Relaxed structures from a DFT study of perovskite LaLuO3; (001) film at -3% biaxial strain

They can include metastable forms, forms that only their symmetry keeps from distorting, and reference structures, such as a clean host or a free molecule. Many lattices were held, and may come from another functional. Learned potentials proposed many of the starting structures, and made any amorphous part.

A crystal, started in the perovskite structure (LaLuO3), relaxed in PBEsol while clamped as a (001) film:
{"group": "P2_1/m", "cell": {"a": 5.764, "b": 8.027, "c": 5.932, "beta": 93.33}, "sites": [["La", "2e", 0.0169, 0.25, 0.5498], ["La", "2e", 0.4939, 0.25, 0.052], ["Lu", "2a", 0, 0, 0], ["Lu", "2d", 0.5, 0, 0.5], ["O", "2e", 0.124, 0.75, 0.0542], ["O", "2e", 0.3797, 0.75, 0.5473], ["O", "4f", 0.1926, 0.0653, 0.3056], ["O", "4f", 0.3034, 0.0576, 0.8031]]}

A crystal, started in the perovskite structure (LaLuO3), relaxed in r2SCAN+rVV10 while clamped as a (001) film:
{"group": "P2_1/m", "cell": {"a": 5.784, "b": 8.051, "c": 5.947, "beta": 93.33}, "sites": [["La", "2e", 0.0157, 0.25, 0.5484], ["La", "2e", 0.4944, 0.25, 0.051], ["Lu", "2a", 0, 0, 0], ["Lu", "2d", 0.5, 0, 0.5], ["O", "2e", 0.121, 0.75, 0.0517], ["O", "2e", 0.3825, 0.75, 0.5447], ["O", "4f", 0.1928, 0.0636, 0.3053], ["O", "4f", 0.3034, 0.0561, 0.8028]]}

A crystal, started in the perovskite structure (LaLuO3), relaxed in LDA while clamped as a (001) film:
{"group": "P2_1/m", "cell": {"a": 5.72, "b": 7.963, "c": 5.884, "beta": 93.36}, "sites": [["La", "2e", 0.017, 0.25, 0.5504], ["La", "2e", 0.4933, 0.25, 0.053], ["Lu", "2a", 0, 0, 0], ["Lu", "2d", 0.5, 0, 0.5], ["O", "2e", 0.1239, 0.75, 0.054], ["O", "2e", 0.3801, 0.75, 0.5459], ["O", "4f", 0.1933, 0.0658, 0.3048], ["O", "4f", 0.3028, 0.0569, 0.8024]]}
